Relaxed structures from a DFT study of an O vacancy in a stack of orthorhombic Hf0.5Zr0.5O2 between TiN(111) electrodes

They can include metastable forms and reference structures, such as a clean host or a free molecule. Learned potentials proposed many of the starting structures, and made any amorphous part.

A periodic cell (Hf36N60O143Ti80Zr36, net moment 0.5 μB), relaxed in r2SCAN:
355
Lattice="15.1531 0 0 0 10.5307 0 -2.4378 1.1262 24.9902" pbc="T T T"
Ti 11.73 0.092 0.003
Ti 8.716 0.164 0.012
Ti 1.034 2.769 0.022
Ti 10.136 2.789 0.017
Ti 4.044 2.851 0.014
Ti 1.064 8.022 0.036
Ti 4.058 8.119 0.011
Ti 10.187 8.111 0.013
Ti 2.622 0.186 0.082
Ti 2.625 5.446 0.078
N 11.691 3.684 1.049
N 10.163 6.318 1.023
N 1.074 1.034 1.138
N 10.211 1.039 1.094
N 4.111 1.09 1.125
N 7.139 1.094 1.056
N 13.22 1.068 1.096
N 2.556 3.682 1.132
N 5.603 3.731 1.079
N 8.655 3.7 1.069
N 14.7 3.686 1.094
N 1.056 6.293 1.122
N 13.191 6.313 1.077
N 4.103 6.352 1.127
N 7.131 6.357 1.071
N 11.703 8.934 1.101
N 14.714 8.941 1.119
N 2.564 8.951 1.145
N 5.613 8.993 1.101
N 8.648 8.955 1.082
Ti 8.649 7.204 2.24
Ti 8.649 1.941 2.275
Ti 11.703 1.944 2.272
Ti 14.711 1.936 2.329
Ti 2.583 1.954 2.335
Ti 5.611 1.966 2.271
Ti 1.059 4.566 2.305
Ti 4.106 4.584 2.33
Ti 7.141 4.569 2.262
Ti 10.169 4.589 2.259
Ti 13.199 4.552 2.258
Ti 2.583 7.213 2.342
Ti 5.612 7.232 2.266
Ti 11.699 7.207 2.264
Ti 14.701 7.178 2.325
Ti 1.067 9.832 2.331
Ti 4.117 9.848 2.324
Ti 7.144 9.843 2.27
Ti 10.175 9.846 2.312
Ti 13.207 9.813 2.303
N 5.626 0.209 3.517
N 8.67 0.191 3.51
N 11.699 0.18 3.536
N 7.147 2.826 3.502
N 10.184 2.818 3.512
N 13.201 2.817 3.541
N 11.688 5.443 3.512
N 5.622 5.465 3.514
N 8.668 5.453 3.494
N 7.15 8.089 3.505
N 10.182 8.075 3.515
N 13.197 8.075 3.548
N 2.583 0.181 3.57
N 14.711 0.185 3.567
N 1.066 2.815 3.571
N 4.098 2.82 3.554
N 2.578 5.441 3.569
N 14.704 5.443 3.556
N 1.062 8.075 3.572
N 4.1 8.079 3.552
Ti 7.161 1.04 4.717
Ti 8.676 3.701 4.718
Ti 7.146 6.32 4.707
Ti 10.176 6.347 4.746
Ti 8.668 8.964 4.728
Ti 13.179 1.038 4.805
Ti 1.079 1.051 4.841
Ti 4.098 1.059 4.79
Ti 10.183 1.077 4.76
Ti -0.446 3.703 4.785
Ti 2.6 3.701 4.822
Ti 5.618 3.685 4.759
Ti 11.684 3.698 4.78
Ti 1.091 6.321 4.833
Ti 4.1 6.314 4.801
Ti 13.171 6.303 4.788
Ti -0.444 8.966 4.798
Ti 2.602 8.96 4.818
Ti 5.635 8.963 4.757
Ti 11.681 8.96 4.798
N 8.674 1.93 5.931
N 5.672 1.952 5.938
N 10.179 4.549 5.938
N 7.161 4.584 5.876
N 5.644 7.215 5.934
N 8.667 7.189 5.931
N 10.168 9.821 5.942
N 7.154 9.875 5.911
N -0.46 1.933 6.008
N 2.611 1.91 6.011
N 11.694 1.964 5.97
N 4.13 4.549 5.997
N 1.075 4.576 6.003
N 13.156 4.603 6.002
N -0.467 7.198 5.997
N 2.603 7.177 5.997
N 11.685 7.225 5.97
N 1.066 9.838 6.009
N 4.134 9.823 5.959
N 13.148 9.867 6.011
Ti 7.205 2.871 7.017
Ti 5.702 5.438 7.01
Ti 8.657 5.402 7.048
Ti 7.172 8.123 6.992
Ti 5.622 10.748 7.026
Ti 1.074 2.825 7.147
Ti 4.19 2.798 7.147
Ti 10.192 2.772 7.119
Ti 13.228 2.878 7.104
Ti -0.488 5.433 7.12
Ti 11.608 5.508 7.09
Ti 10.185 8.05 7.114
Ti 1.06 8.089 7.146
Ti 4.172 8.101 7.111
Ti 13.215 8.14 7.098
Ti -0.514 10.697 7.137
Ti 8.668 10.697 7.053
Ti 11.593 10.784 7.11
Ti 2.624 5.39 7.168
Ti 2.654 10.638 7.167
O 5.798 9.024 8.129
O 5.825 3.694 8.188
O 7.138 6.367 8.162
O 1.195 1.119 8.355
O -0.574 3.531 8.448
O 8.693 3.629 8.439
O 1.14 6.406 8.37
O -0.597 8.786 8.446
O 4.221 0.935 8.487
O 9.911 1.027 8.495
O 9.932 6.277 8.473
O 8.69 8.83 8.465
Zr 2.672 2.27 9.551
Zr 10.464 4.482 9.574
Zr 0.738 4.727 9.582
Zr 2.613 7.551 9.574
Zr 10.461 9.763 9.572
Zr 0.712 9.988 9.58
Zr 8.098 1.851 9.727
Zr 13.123 1.726 9.826
Zr 13.102 7.024 9.829
Zr 8.11 7.106 9.773
Zr 4.829 9.651 9.792
Zr 4.928 4.424 9.851
O 6.672 0.593 10.615
O 6.648 3.172 10.723
O 11.744 3.2 10.7
O 6.666 5.837 10.703
O 6.614 8.439 10.7
O 11.718 8.468 10.711
O 11.717 0.563 10.819
O 11.713 5.829 10.812
O 1.786 0.721 11.005
O 1.378 3.276 10.984
O -0.807 5.556 11.036
O 1.773 5.981 11.035
O 1.317 8.558 11.027
O 9.184 0.501 11.087
O 9.208 3.122 11.12
O 9.183 5.77 11.08
O -0.804 10.807 11.075
O 4.011 2.9 11.165
O 9.177 8.371 11.179
O 3.955 8.155 11.254
O -1.111 2.794 11.453
O 14 8.042 11.49
O 4.393 10.698 11.601
O 4.399 5.423 11.654
Hf 7.746 9.743 11.933
Hf 5.545 1.797 12.005
Hf 10.583 1.841 12.047
Hf 12.919 4.41 12.036
Hf 7.762 4.47 11.963
Hf 5.524 7.08 12.022
Hf 10.592 7.105 12.066
Hf 12.906 9.68 12.056
Hf 0.492 1.787 12.208
Hf 2.715 4.443 12.174
Hf 0.478 7.059 12.225
Hf 2.713 9.701 12.161
O 6.91 0.663 13.238
O 11.915 0.618 13.317
O 6.48 3.295 13.26
O 11.536 3.261 13.284
O 6.914 5.93 13.269
O 11.922 5.882 13.311
O 11.526 8.527 13.299
O 6.474 8.567 13.254
O 1.45 3.162 13.475
O 1.787 5.794 13.503
O 1.444 8.427 13.496
O 1.786 11.065 13.491
O 8.877 3.99 13.744
O 9.546 1.358 13.794
O 9.549 6.617 13.802
O 8.86 9.266 13.755
O -0.587 1.272 13.927
O 4.555 1.403 13.912
O -1.234 3.97 13.864
O 3.795 3.95 13.937
O -0.589 6.535 13.942
O 4.559 6.676 13.943
O -1.242 9.239 13.882
O 3.79 9.228 13.947
Zr 7.859 2.238 14.561
Zr 12.914 2.201 14.618
Zr 10.534 4.833 14.596
Zr 5.481 4.864 14.562
Zr 7.854 7.507 14.558
Zr 12.915 7.472 14.627
Zr 5.475 10.127 14.558
Zr 10.518 10.101 14.596
Zr 2.861 2.164 14.729
Zr 2.855 7.434 14.738
Zr 0.418 4.783 14.765
Zr 0.422 10.053 14.759
O 6.896 0.839 15.848
O 6.514 3.484 15.848
O 6.507 8.746 15.847
O 11.913 0.842 15.903
O 11.556 3.474 15.871
O 6.904 6.101 15.86
O 11.915 6.106 15.899
O 11.549 8.742 15.879
O 1.798 0.849 16.011
O 1.466 3.473 16.035
O 1.799 6.116 16.02
O 1.459 8.741 16.046
O 8.912 2.815 16.333
O 8.908 8.078 16.335
O -1.19 2.797 16.403
O 4.481 5.422 16.372
O 9.534 5.424 16.38
O -1.198 8.057 16.416
O 4.48 10.692 16.37
O 9.522 10.699 16.375
O 3.862 2.798 16.457
O -0.584 5.429 16.504
O 3.857 8.067 16.464
O -0.589 10.694 16.499
Hf 5.546 1.888 17.107
Hf 10.546 1.893 17.136
Hf 7.864 4.516 17.127
Hf 5.54 7.15 17.103
Hf 10.549 7.163 17.13
Hf 7.856 9.786 17.122
Hf 2.846 4.531 17.221
Hf 12.898 4.505 17.172
Hf 2.845 9.796 17.22
Hf 12.892 9.773 17.178
Hf 0.454 1.884 17.261
Hf 0.454 7.153 17.272
O 6.549 3.225 18.41
O 11.553 3.248 18.421
O 6.876 5.87 18.433
O 6.532 8.498 18.419
O 11.55 8.507 18.433
O 6.872 11.137 18.435
O 1.793 5.81 18.524
O 11.905 5.883 18.463
O 1.796 11.08 18.517
O 11.89 11.141 18.467
O 1.485 3.179 18.588
O 1.486 8.447 18.598
O 4.49 1.347 18.798
O 4.487 6.611 18.788
O 9.516 1.382 18.879
O -1.217 3.962 18.917
O 3.875 3.958 18.926
O 8.886 3.99 18.91
O 9.518 6.629 18.867
O -1.221 9.229 18.922
O 3.87 9.228 18.931
O 8.881 9.26 18.878
O -0.577 1.325 19.003
O -0.578 6.599 19.016
Zr 7.886 2.223 19.747
Zr 12.906 2.218 19.716
Zr 5.504 4.859 19.678
Zr 10.522 4.871 19.691
Zr 7.887 7.477 19.704
Zr 12.902 7.497 19.726
Zr 5.488 10.14 19.682
Zr 10.498 10.139 19.72
Zr 2.923 2.16 19.775
Zr 0.436 4.796 19.783
Zr 2.94 7.425 19.78
Zr 0.438 10.062 19.784
O 11.488 3.523 21.018
O 6.498 3.554 21.018
O 11.498 8.806 21.041
O 1.764 11.464 21.035
O 4.266 5.76 21.123
O 11.939 6.149 21.131
O 1.774 6.201 21.051
O 6.831 6.157 21.104
O 6.474 8.79 21.069
O 4.239 11.019 21.133
O 6.782 11.432 21.09
O 11.951 11.427 21.115
O 1.463 3.574 21.239
O 1.449 8.839 21.249
O 8.977 8.215 21.329
O -1.198 2.919 21.396
O 3.922 3.085 21.432
O 9.475 5.633 21.369
O -1.206 8.207 21.409
O 3.908 8.331 21.443
O 9.447 10.921 21.359
O 8.918 2.947 21.459
O -0.635 5.503 21.481
O -0.632 10.763 21.493
Hf 7.937 9.799 22.129
Hf 0.356 1.915 22.187
Hf 5.382 1.983 22.205
Hf 7.96 4.637 22.175
Hf 12.884 4.588 22.221
Hf 2.893 4.739 22.24
Hf 0.343 7.173 22.198
Hf 5.401 7.221 22.22
Hf 12.884 9.854 22.234
Hf 2.881 9.962 22.235
Hf 10.539 2.025 22.284
Hf 10.518 7.25 22.277
O 12.184 3.006 23.587
O 4.58 5.696 23.62
O 12.232 8.321 23.619
O 1.614 11.038 23.647
O 6.3 3.048 23.689
O 1.616 5.759 23.654
O 10.904 10.966 23.661
O 4.697 11.087 23.651
O 0.17 3.057 23.846
O 0.18 8.335 23.849
O 7.724 11.005 23.766
Ti 10.794 3.922 24.92
Ti 4.699 4.022 24.934
Ti 9.226 6.544 24.918
Ti 6.153 6.586 24.933
Ti 12.259 6.602 24.921
Ti 10.795 9.211 24.925
Ti 4.646 9.291 24.936
Ti 3.171 1.31 24.985
Ti 12.274 1.31 24.97
Ti 3.183 6.603 24.968

A periodic cell (Hf36N60O143Ti80Zr36, net moment 0.4 μB), relaxed in r2SCAN:
355
Lattice="15.1531 0 0 0 10.5307 0 -2.4378 1.1262 24.9902" pbc="T T T"
Ti 1.152 2.704 0.021
Ti 10.17 2.755 0.022
Ti 4.09 2.853 0.039
Ti 4.123 8.109 0.02
Ti 10.264 8.079 0.003
Ti 2.695 0.171 0.081
Ti 2.64 5.423 0.074
Ti 1.137 8.031 0.056
N 7.205 1.086 1.049
N 10.255 6.288 0.992
N 10.279 1.02 1.087
N 4.172 1.081 1.129
N 13.274 1.054 1.098
N 2.602 3.672 1.147
N 5.667 3.717 1.075
N 8.716 3.696 1.06
N 11.757 3.657 1.067
N 1.125 6.29 1.141
N 4.158 6.335 1.117
N 7.199 6.342 1.063
N 13.276 6.307 1.089
N 8.718 8.937 1.067
N 11.767 8.923 1.097
N 14.779 8.946 1.125
N 5.678 8.979 1.095
N 1.138 1.019 1.155
N 2.634 8.946 1.152
Ti 10.234 4.579 2.238
Ti 8.709 7.19 2.231
Ti 8.704 1.928 2.271
Ti 2.619 1.95 2.342
Ti 5.68 1.95 2.27
Ti 11.792 1.95 2.258
Ti 4.157 4.566 2.319
Ti 7.206 4.551 2.253
Ti 14.768 7.138 2.325
Ti 2.64 7.213 2.347
Ti 5.691 7.224 2.262
Ti 11.763 7.192 2.25
Ti 1.131 9.833 2.328
Ti 4.176 9.839 2.327
Ti 7.206 9.825 2.262
Ti 10.243 9.84 2.301
Ti 13.263 9.793 2.307
Ti 14.766 1.85 2.387
Ti 1.192 4.588 2.381
Ti 13.206 4.582 2.36
N 5.687 0.193 3.517
N 8.725 0.176 3.503
N 11.754 0.171 3.532
N 7.203 2.814 3.499
N 10.239 2.802 3.507
N 13.27 2.807 3.537
N 8.724 5.441 3.482
N 11.741 5.434 3.509
N 5.681 5.452 3.507
N 7.212 8.076 3.5
N 10.239 8.061 3.506
N 13.252 8.06 3.549
N 2.644 0.168 3.577
N 14.767 0.164 3.571
N 1.123 2.805 3.583
N 4.155 2.805 3.558
N 2.646 5.433 3.573
N 14.766 5.425 3.555
N 1.124 8.068 3.579
N 4.162 8.068 3.552
Ti 7.215 1.026 4.716
Ti 8.724 3.692 4.714
Ti 7.199 6.307 4.699
Ti 10.236 6.327 4.733
Ti 8.72 8.951 4.722
Ti 4.159 1.049 4.794
Ti 13.221 1.035 4.8
Ti 1.144 1.052 4.84
Ti 10.23 1.061 4.754
Ti -0.39 3.686 4.758
Ti 2.651 3.683 4.83
Ti 5.674 3.673 4.759
Ti 11.731 3.672 4.782
Ti 1.128 6.303 4.832
Ti 4.154 6.306 4.8
Ti 13.24 6.299 4.781
Ti 2.66 8.947 4.836
Ti 5.687 8.946 4.755
Ti 11.725 8.942 4.804
Ti -0.384 8.96 4.787
N 5.723 1.939 5.939
N 8.722 1.919 5.927
N 10.227 4.533 5.935
N 7.213 4.575 5.871
N 5.691 7.199 5.931
N 8.721 7.177 5.923
N 10.215 9.808 5.936
N 7.204 9.865 5.908
N -0.413 1.923 6.008
N 2.67 1.891 6.026
N 11.737 1.947 5.972
N 4.183 4.535 5.996
N 1.128 4.562 6.013
N 13.205 4.592 6.005
N -0.414 7.197 5.998
N 2.651 7.162 5.995
N 11.733 7.212 5.969
N 1.12 9.824 6.007
N 4.187 9.813 5.963
N 13.194 9.855 6.011
Ti 7.247 2.861 7.013
Ti 5.759 5.422 7.006
Ti 8.706 5.397 7.04
Ti 7.217 8.115 6.99
Ti 5.673 10.731 7.028
Ti 1.113 2.819 7.145
Ti 10.235 2.765 7.111
Ti 13.279 2.868 7.099
Ti -0.437 5.421 7.114
Ti 11.649 5.502 7.085
Ti 10.228 8.041 7.117
Ti 1.112 8.073 7.145
Ti 4.222 8.09 7.125
Ti 13.261 8.125 7.092
Ti -0.459 10.683 7.131
Ti 8.719 10.681 7.054
Ti 11.639 10.77 7.106
Ti 4.238 2.786 7.151
Ti 2.688 5.392 7.183
Ti 2.692 10.604 7.185
O 5.843 9.007 8.14
O 5.867 3.683 8.194
O 7.187 6.351 8.158
O 1.229 1.112 8.348
O -0.532 3.537 8.43
O 8.724 3.621 8.429
O 1.161 6.399 8.366
O -0.565 8.781 8.436
O 4.256 0.932 8.488
O 9.94 1.029 8.498
O 9.98 6.267 8.461
O 8.716 8.818 8.456
Zr 2.689 2.265 9.55
Zr 10.464 4.479 9.571
Zr 0.754 4.732 9.583
Zr 2.632 7.55 9.575
Zr 10.459 9.764 9.573
Zr 0.717 9.994 9.581
Zr 8.092 1.856 9.728
Zr 13.114 1.719 9.828
Zr 4.938 4.439 9.838
Zr 13.095 7.031 9.827
Zr 8.096 7.12 9.786
Zr 4.843 9.665 9.787
O 6.661 0.599 10.614
O 6.648 3.176 10.726
O 11.736 3.194 10.698
O 6.652 5.846 10.7
O 6.616 8.442 10.709
O 11.711 8.464 10.711
O 11.706 0.563 10.822
O 11.706 5.829 10.804
O 1.782 0.729 11.008
O 1.392 3.278 10.979
O -0.811 5.564 11.027
O 1.774 5.99 11.039
O 1.324 8.561 11.02
O 9.171 0.508 11.084
O 9.203 3.134 11.114
O 9.17 5.778 11.068
O -0.813 10.813 11.073
O 4.015 2.918 11.15
O 9.173 8.385 11.177
O 3.954 8.172 11.251
O -1.106 2.812 11.423
O 14 8.06 11.472
O 4.388 5.428 11.646
O 4.381 10.707 11.596
Hf 7.736 9.75 11.943
Hf 5.531 1.804 12.006
Hf 10.566 1.845 12.048
Hf 12.909 4.414 12.026
Hf 7.749 4.475 11.967
Hf 5.506 7.085 12.027
Hf 10.58 7.107 12.063
Hf 12.893 9.685 12.056
Hf 0.48 1.796 12.202
Hf 2.706 4.451 12.181
Hf 0.467 7.066 12.218
Hf 2.702 9.709 12.164
O 6.886 0.668 13.242
O 11.886 0.621 13.316
O 6.455 3.301 13.26
O 11.517 3.267 13.277
O 6.889 5.933 13.271
O 11.897 5.884 13.297
O 11.506 8.532 13.293
O 6.45 8.574 13.258
O 1.427 3.168 13.473
O 1.763 5.798 13.506
O 1.421 8.434 13.492
O 1.761 11.07 13.493
O 8.85 3.99 13.738
O 9.515 1.367 13.79
O 9.517 6.625 13.789
O 8.832 9.27 13.752
O -0.62 1.281 13.907
O 4.524 1.411 13.907
O -1.259 3.972 13.851
O 3.771 3.952 13.935
O -0.619 6.543 13.923
O 4.526 6.683 13.936
O -1.267 9.243 13.876
O 3.764 9.23 13.945
Zr 7.825 2.242 14.569
Zr 12.883 2.204 14.616
Zr 10.503 4.841 14.585
Zr 5.449 4.872 14.566
Zr 7.822 7.51 14.564
Zr 12.889 7.478 14.623
Zr 5.443 10.134 14.561
Zr 10.485 10.111 14.596
Zr 2.83 2.168 14.735
Zr 2.823 7.44 14.743
Zr 0.382 4.792 14.76
Zr 0.39 10.066 14.757
O 6.471 3.492 15.846
O 6.847 0.847 15.854
O 11.862 0.853 15.894
O 11.507 3.478 15.867
O 6.853 6.112 15.863
O 11.864 6.114 15.87
O 11.506 8.749 15.872
O 6.462 8.754 15.851
O 1.749 0.863 16.015
O 1.419 3.485 16.037
O 1.751 6.128 16.027
O 1.414 8.752 16.043
O 8.861 2.82 16.34
O 8.86 8.09 16.331
O -1.237 2.807 16.391
O 4.423 5.43 16.364
O 9.481 5.43 16.36
O -1.248 8.068 16.413
O 4.421 10.701 16.36
O 9.472 10.705 16.373
O 3.812 2.812 16.46
O -0.643 5.444 16.48
O 3.81 8.081 16.464
O -0.643 10.709 16.483
Hf 5.486 1.891 17.107
Hf 10.497 1.896 17.141
Hf 7.816 4.523 17.13
Hf 5.484 7.156 17.107
Hf 10.504 7.167 17.114
Hf 7.807 9.789 17.132
Hf 2.782 4.546 17.233
Hf 12.843 4.521 17.153
Hf 2.79 9.805 17.228
Hf 12.839 9.794 17.168
Hf 0.401 1.899 17.264
Hf 0.399 7.161 17.272
O 6.476 3.23 18.403
O 11.483 3.27 18.432
O 6.802 5.869 18.433
O 11.838 5.899 18.409
O 6.47 8.496 18.425
O 11.481 8.525 18.429
O 6.803 11.138 18.444
O 11.826 11.156 18.447
O 1.71 5.808 18.542
O 1.723 11.082 18.522
O 1.414 3.183 18.596
O 1.418 8.452 18.593
O 4.414 1.341 18.791
O 4.401 6.61 18.777
O 9.446 6.629 18.832
O 9.448 1.38 18.881
O -1.285 3.984 18.888
O 3.804 3.953 18.929
O 8.811 3.984 18.915
O 3.801 9.225 18.94
O -1.286 9.255 18.906
O 8.816 9.257 18.89
O -0.651 1.348 18.998
O -0.651 6.616 19.005
Zr 7.807 2.22 19.733
Zr 12.851 2.259 19.728
Zr 5.423 4.87 19.669
Zr 10.465 4.889 19.668
Zr 7.824 7.461 19.709
Zr 12.838 7.519 19.711
Zr 5.415 10.141 19.692
Zr 10.449 10.142 19.707
Zr 2.852 2.162 19.775
Zr 0.322 4.812 19.82
Zr 2.85 7.417 19.788
Zr 0.355 10.077 19.787
O 1.662 0.96 21.043
O 6.4 3.544 20.995
O 11.809 6.181 20.992
O 11.37 3.551 21.068
O 4.15 5.779 21.111
O 6.719 6.142 21.102
O 1.649 6.216 21.074
O 6.383 8.786 21.07
O 11.417 8.825 21.065
O 4.153 11.036 21.141
O 6.712 11.425 21.106
O 11.873 11.449 21.072
O 1.38 3.598 21.247
O 1.365 8.856 21.233
O 9.32 5.63 21.309
O 8.873 8.202 21.334
O -1.276 2.982 21.38
O 3.839 3.085 21.43
O -1.288 8.253 21.399
O 3.823 8.332 21.439
O 9.394 10.903 21.367
O 8.809 2.916 21.475
O -0.808 5.538 21.483
O -0.734 10.793 21.487
Hf 7.859 9.8 22.12
Hf 0.238 1.956 22.163
Hf 5.307 2.003 22.225
Hf 10.458 2.001 22.247
Hf 7.841 4.599 22.165
Hf 2.816 4.732 22.231
Hf 0.204 7.177 22.198
Hf 5.313 7.229 22.214
Hf 10.43 7.198 22.237
Hf 2.786 9.963 22.208
Hf 12.779 9.91 22.262
Hf 12.66 4.702 22.356
O 12.25 3.015 23.619
N 11.025 5.65 23.606
O 4.629 5.682 23.609
O 11.009 10.942 23.621
O 6.377 3.057 23.651
O 1.647 5.737 23.693
O 12.31 8.383 23.667
O 1.652 11.024 23.671
O 4.783 11.056 23.652
O 7.806 11 23.774
O 0.229 3.053 23.857
O 0.242 8.334 23.86
Ti 10.792 3.96 24.831
Ti 4.755 4.018 24.914
Ti 9.429 6.459 24.935
Ti 6.228 6.583 24.92
Ti 12.335 6.66 24.879
Ti 10.878 9.22 24.943
Ti 4.712 9.285 24.909
Ti 9.37 1.211 24.986
Ti 3.245 1.301 24.981
Ti 6.335 1.27 24.986
Ti 12.342 1.37 24.967
Ti 3.255 6.594 24.967
